Relaxed structures: Pmna PdP2O6(010) on Fm-3m MgO(100)

1 cell of PdP2O6(010) on 6 of MgO(100), with [001] along [001]; the film is strained by +0.9% and +0.1% in the plane and −0.1% along its normal. The learned potential PET-MAD placed the film on the substrate, for up to three pairs of terminations. DFT then relaxed up to 6 Å on each side of the interface, with the rest of the substrate held and the rest of the film rigid, and the same atoms of each slab alone.

The interface (54 Mg, 114 O, 20 P and 10 Pd atoms), relaxed in r2SCAN+rVV10:
198
Lattice="2.9591 2.9591 0 -8.8772 8.8772 0 0 0 57.6" pbc="T T F"
O 1.477 1.479 7.252
Mg -0.003 2.959 7.268
Mg 2.956 2.959 7.268
O -1.482 4.438 7.252
O 1.477 4.438 7.252
Mg -2.962 5.918 7.268
Mg -0.003 5.918 7.268
O -4.441 7.397 7.252
O -1.482 7.398 7.252
Mg -5.921 8.877 7.268
Mg -2.962 8.877 7.268
O -4.441 10.357 7.252
Mg 1.477 1.479 9.356
O -0.003 2.958 9.375
O 2.956 2.958 9.375
Mg -1.482 4.439 9.356
Mg 1.477 4.439 9.356
O -2.962 5.918 9.375
O -0.003 5.918 9.375
Mg -4.441 7.397 9.356
Mg -1.482 7.397 9.356
O -5.921 8.877 9.375
O -2.962 8.877 9.375
Mg -4.441 10.357 9.356
O 1.478 1.479 11.468
Mg -0.002 2.959 11.451
Mg 2.957 2.959 11.451
O -1.481 4.438 11.468
O 1.478 4.438 11.468
Mg -2.961 5.918 11.451
Mg -0.002 5.918 11.451
O -4.44 7.397 11.468
O -1.481 7.397 11.468
Mg -5.92 8.877 11.451
Mg -2.961 8.877 11.451
O -4.44 10.356 11.468
O 0 0 13.551
Mg -1.48 1.48 13.551
Mg 1.48 1.48 13.551
O -2.959 2.959 13.551
O 0 2.959 13.551
Mg -4.439 4.439 13.551
Mg -1.479 4.439 13.551
O -5.918 5.918 13.551
O -2.959 5.918 13.551
Mg -7.398 7.398 13.551
Mg -4.439 7.398 13.551
O -5.918 8.877 13.551
Mg 0 0 15.643
O -1.48 1.48 15.643
O 1.48 1.48 15.643
Mg -2.959 2.959 15.643
Mg 0 2.959 15.643
O -4.439 4.439 15.643
O -1.479 4.439 15.643
Mg -5.918 5.918 15.643
Mg -2.959 5.918 15.643
O -7.398 7.398 15.643
O -4.439 7.398 15.643
Mg -5.918 8.877 15.643
O 0 0 17.736
Mg -1.48 1.48 17.736
Mg 1.48 1.48 17.736
O -2.959 2.959 17.736
O 0 2.959 17.736
Mg -4.439 4.439 17.736
Mg -1.479 4.439 17.736
O -5.918 5.918 17.736
O -2.959 5.918 17.736
Mg -7.398 7.398 17.736
Mg -4.439 7.398 17.736
O -5.918 8.877 17.736
O -1.479 1.482 19.833
O 1.481 1.483 19.831
Mg -2.959 2.959 19.844
Mg 0.003 2.959 19.843
O -1.479 4.439 19.832
Mg -2.962 5.918 19.843
O -7.397 7.398 19.83
O -4.44 7.395 19.831
O -1.48 7.396 19.833
Mg -8.873 8.878 19.847
Mg -5.918 8.877 19.844
Mg -2.963 8.877 19.847
O 0.004 0.011 21.925
O -2.959 2.959 21.929
O -0.002 2.968 21.929
Mg -1.479 4.439 21.943
O -2.956 5.909 21.929
O -5.918 8.877 21.923
O -2.962 8.867 21.925
Mg -1.464 1.471 21.957
Mg -7.397 7.398 21.966
Mg -4.448 7.394 21.963
Mg -1.494 7.406 21.957
Mg -7.387 10.36 21.963
O 1.494 1.51 24.013
Mg -2.959 2.959 24.018
Mg 0.012 2.96 24.021
Mg -2.97 5.918 24.021
O -7.397 7.398 24.013
O -4.453 7.367 24.012
Mg -5.918 8.877 24.042
O -1.489 1.502 24.054
O -1.479 4.439 24.061
O -1.469 7.376 24.054
Mg 0.016 0.014 24.191
Mg -2.974 8.863 24.19
O -3.35 8.756 26.266
O -8.486 8.996 26.266
O -5.919 8.877 26.46
P -7.367 8.842 27.206
P -4.469 8.91 27.205
O -4.439 10.355 27.891
O -4.625 7.901 28.328
O -7.213 9.85 28.331
Pd 0.089 1.443 29.428
Pd -3.054 7.407 29.421
O -1.536 1.965 30.525
O -1.434 6.861 30.514
O -8.425 8.753 30.666
O -3.415 8.963 30.676
O -1.487 4.414 30.936
O -5.921 8.86 31.01
P -1.535 2.977 31.628
P -1.442 5.854 31.621
P -7.351 8.804 31.711
P -4.494 8.916 31.715
O -0.01 5.896 32.323
O -4.444 10.341 32.439
O -0.488 2.981 32.697
O -2.494 5.857 32.685
O -7.332 9.887 32.747
O -4.518 7.837 32.755
Pd -0.007 1.458 33.911
Pd -2.961 7.378 33.908
O -1.539 1.906 35.11
O -1.423 6.922 35.095
O -8.403 8.776 35.066
O -3.428 8.93 35.075
O -1.477 4.416 35.442
O -5.917 8.863 35.443
P -1.528 2.985 36.146
P -1.436 5.851 36.139
P -7.353 8.812 36.13
P -4.483 8.904 36.133
O -0.005 5.903 36.834
O -4.434 10.338 36.831
O -0.478 3.016 37.208
O -2.492 5.824 37.195
O -4.497 7.827 37.172
O -7.35 9.892 37.165
Pd -0.007 1.458 38.365
Pd -2.961 7.378 38.361
O -1.423 6.922 39.549
O -8.403 8.776 39.52
O -3.428 8.93 39.529
O -1.539 1.906 39.564
O -1.477 4.416 39.895
O -5.917 8.863 39.897
P -1.528 2.985 40.599
P -1.436 5.851 40.593
P -7.353 8.812 40.583
P -4.483 8.904 40.587
O -0.005 5.903 41.288
O -4.434 10.338 41.284
O -2.492 5.824 41.649
O -4.497 7.827 41.626
O -7.35 9.892 41.619
O -0.478 3.016 41.662
Pd -0.007 1.458 42.818
Pd -2.961 7.378 42.815
O -1.539 1.906 44.017
O -1.423 6.922 44.002
O -8.403 8.776 43.974
O -3.428 8.93 43.982
O -1.478 4.415 44.299
O -5.917 8.861 44.382
P -1.533 2.998 45.036
P -1.431 5.836 45.028
P -7.363 8.815 45.061
P -4.474 8.901 45.067
O -0.005 5.9 45.726
O -4.436 10.34 45.757
O -0.454 3.068 46.08
O -2.517 5.779 46.061
O -4.45 7.892 46.169
O -7.395 9.836 46.153
Pd -0.131 1.494 47.304
Pd -2.809 7.366 47.294
O -1.178 6.833 48.191
O -1.728 2.013 48.266
O -1.47 4.434 48.808
P -1.42 5.912 49.423
P -1.525 2.973 49.473
O -2.969 2.975 50.174
O -2.593 6.259 50.222
O -0.392 2.684 50.341

The strained slab of Pmna PdP2O6(010) alone (60 O, 20 P and 10 Pd atoms), relaxed in r2SCAN+rVV10:
90
Lattice="2.9591 2.9591 0 -8.8772 8.8772 0 0 0 38.4" pbc="T T F"
O -3.358 8.65 7.452
O -8.507 9.191 7.545
O -5.928 8.911 7.632
P -4.486 8.918 8.332
P -7.345 8.883 8.373
O -7.388 7.413 9.011
O -4.697 7.957 9.534
O -7.108 9.807 9.595
Pd 0.129 1.415 10.477
Pd -3.085 7.452 10.453
O -1.544 1.969 11.507
O -1.441 6.856 11.502
O -8.449 8.78 11.757
O -3.403 8.935 11.755
O -1.491 4.415 11.945
O -5.925 8.856 12.067
P -1.542 2.971 12.62
P -1.447 5.858 12.619
P -7.348 8.807 12.776
P -4.504 8.906 12.775
O -0.015 5.894 13.319
O -4.447 10.336 13.485
O -0.497 2.955 13.695
O -2.496 5.875 13.688
O -4.539 7.831 13.819
O -7.311 9.883 13.818
Pd -0.009 1.456 14.944
Pd -2.964 7.376 14.941
O -1.541 1.905 16.143
O -1.425 6.92 16.128
O -8.406 8.774 16.1
O -3.43 8.928 16.108
O -1.48 4.415 16.475
O -5.92 8.861 16.477
P -1.531 2.984 17.179
P -1.438 5.849 17.172
P -7.356 8.81 17.163
P -4.486 8.902 17.167
O -0.008 5.902 17.868
O -4.437 10.337 17.864
O -0.48 3.014 18.242
O -2.495 5.822 18.228
O -4.5 7.826 18.206
O -7.353 9.89 18.198
Pd -0.009 1.456 19.398
Pd -2.964 7.376 19.395
O -1.541 1.905 20.597
O -1.425 6.92 20.582
O -8.406 8.774 20.553
O -3.43 8.928 20.562
O -1.48 4.415 20.929
O -5.92 8.861 20.93
P -1.531 2.984 21.633
P -1.438 5.849 21.626
P -7.356 8.81 21.617
P -4.486 8.902 21.62
O -0.008 5.902 22.322
O -4.437 10.337 22.317
O -0.48 3.014 22.695
O -2.495 5.822 22.682
O -4.5 7.826 22.659
O -7.353 9.89 22.652
Pd -2.964 7.376 23.848
Pd -0.009 1.456 23.852
O -1.425 6.92 25.035
O -8.406 8.774 25.007
O -3.43 8.928 25.016
O -1.541 1.905 25.051
O -1.481 4.413 25.332
O -5.92 8.86 25.415
P -1.536 2.996 26.07
P -1.434 5.834 26.061
P -7.365 8.813 26.095
P -4.476 8.9 26.1
O -0.008 5.899 26.759
O -4.439 10.338 26.79
O -0.457 3.066 27.113
O -2.52 5.777 27.094
O -4.453 7.89 27.203
O -7.397 9.835 27.186
Pd -0.134 1.492 28.338
Pd -2.812 7.364 28.327
O -1.181 6.831 29.224
O -1.73 2.011 29.299
O -1.473 4.432 29.842
P -1.528 2.971 30.507
P -1.423 5.91 30.457
O -2.972 2.974 31.207
O -2.595 6.258 31.255
O -0.394 2.682 31.374
